Relaxed surfaces of TmNi2P2 (I4/mmm)

Miller indices refer to the conventional cell with roughly a = 3.8 Å, c = 9.3 Å. A slab's termination, or an adsorbate's site, needn't be the most stable one. Unless it was free, the lattice is the bulk crystal's, which may come from another functional.

A (103) slab with C added as an adsorbate (CNi12P12Tm6), relaxed in RPBE with the first 16 atoms held:
31
Lattice="1.9448 7.4866 0 -7.7792 0 0 0 0 21.3934" pbc="T T F"
P -3.889 6.529 6.635
P 0 6.529 6.635
Ni -5.834 1.35 6.735
Ni -1.945 1.35 6.735
P -3.889 2.31 7.079
P 0 2.31 7.079
Tm -5.834 4.48 7.078
Tm -1.945 4.48 7.078
Ni -5.834 7.406 7.545
Ni -1.945 7.406 7.545
Ni -3.89 5.976 8.883
Ni 0 5.976 8.883
P -3.889 3.645 9.115
P 0 3.645 9.115
Tm -5.834 1.424 9.447
Tm -1.945 1.424 9.447
P -5.824 6.687 9.803
P -1.947 6.69 9.775
Ni -1.947 4.356 10.033
Ni -5.825 4.34 10.112
Ni 0.031 2.95 11.32
Ni -3.852 2.996 11.348
P -3.879 0.532 11.821
Tm -3.851 5.867 11.842
Tm 0.007 5.875 11.793
P 0.048 0.545 11.883
C -6.074 3.69 11.937
Ni -1.921 1.509 12.131
Ni -5.79 1.593 12.225
P -1.868 3.799 12.287
P -5.03 3.582 13.32

A (103) slab with C added as an adsorbate (CNi12P12Tm6), relaxed in RPBE with the first 16 atoms held:
31
Lattice="1.9448 7.4866 0 -7.7792 0 0 0 0 21.3934" pbc="T T F"
P -3.889 6.529 6.635
P 0 6.529 6.635
Ni -5.834 1.35 6.735
Ni -1.945 1.35 6.735
P -3.889 2.31 7.079
P 0 2.31 7.079
Tm -5.834 4.48 7.078
Tm -1.945 4.48 7.078
Ni -5.834 7.406 7.545
Ni -1.945 7.406 7.545
Ni -3.89 5.976 8.883
Ni 0 5.976 8.883
P -3.889 3.645 9.115
P 0 3.645 9.115
Tm -5.834 1.424 9.447
Tm -1.945 1.424 9.447
P -5.836 6.701 9.771
P -1.944 6.679 9.799
Ni -5.832 4.355 10.001
Ni -1.947 4.376 10.022
Ni -3.869 2.901 11.291
Ni -0.018 2.928 11.287
P -0.014 0.637 11.667
P -3.872 0.541 11.817
Tm -3.927 5.884 11.953
Tm 0.048 5.887 11.967
Ni -5.829 1.474 12.168
Ni -1.946 1.534 12.176
P -5.823 3.674 12.226
P -1.948 3.837 12.271
C -5.833 5.107 13.115

A (103) slab with CH3 added as an adsorbate (CH3Ni12P12Tm6), relaxed in RPBE with the first 16 atoms held:
34
Lattice="1.9448 7.4866 0 -7.7792 0 0 0 0 21.3934" pbc="T T F"
P -3.889 6.529 6.635
P 0 6.529 6.635
Ni -5.834 1.35 6.735
Ni -1.945 1.35 6.735
P -3.889 2.31 7.079
P 0 2.31 7.079
Tm -5.834 4.48 7.078
Tm -1.945 4.48 7.078
Ni -5.834 7.406 7.545
Ni -1.945 7.406 7.545
Ni -3.89 5.976 8.883
Ni 0 5.976 8.883
P -3.889 3.645 9.115
P 0 3.645 9.115
Tm -5.834 1.424 9.447
Tm -1.945 1.424 9.447
P -5.835 6.679 9.768
P -1.942 6.762 9.785
Ni -5.866 4.394 10.002
Ni -1.907 4.416 9.989
Ni -0.012 2.906 11.298
P -0.013 0.548 11.726
Tm -3.829 5.889 11.8
Tm -0.074 5.888 11.825
P -5.856 3.841 12.239
P -1.955 3.795 12.218
Ni -1.916 1.444 12.289
Ni -5.902 1.46 12.297
Ni -3.912 2.862 12.374
P -3.911 0.61 12.954
C -3.913 0.509 14.856
H -1.907 6.945 15.172
H -4.833 0.948 15.263
H -3.053 1.055 15.267

A (103) slab with CH3 added as an adsorbate (CH3Ni12P12Tm6), relaxed in RPBE with the first 16 atoms held:
34
Lattice="1.9448 7.4866 0 -7.7792 0 0 0 0 21.3934" pbc="T T F"
P -3.889 6.529 6.635
P 0 6.529 6.635
Ni -5.834 1.35 6.735
Ni -1.945 1.35 6.735
P -3.889 2.31 7.079
P 0 2.31 7.079
Tm -5.834 4.48 7.078
Tm -1.945 4.48 7.078
Ni -5.834 7.406 7.545
Ni -1.945 7.406 7.545
Ni -3.89 5.976 8.883
Ni 0 5.976 8.883
P -3.889 3.645 9.115
P 0 3.645 9.115
Tm -5.834 1.424 9.447
Tm -1.945 1.424 9.447
P -5.836 6.698 9.767
P -1.943 6.688 9.768
Ni -5.835 4.382 10.007
Ni -1.944 4.356 10.031
Ni -3.858 2.908 11.33
Ni -0.032 2.928 11.352
P -3.905 0.585 11.686
P 0.012 0.596 11.677
Tm -3.885 5.85 11.799
Tm -0.003 5.917 11.906
Ni -5.835 1.527 12.15
P -5.838 3.818 12.25
P -1.947 3.771 12.285
Ni -1.947 1.369 12.447
C -1.943 0.27 14.157
H -0.021 6.641 14.233
H -2.835 0.606 14.705
H -1.034 0.574 14.694
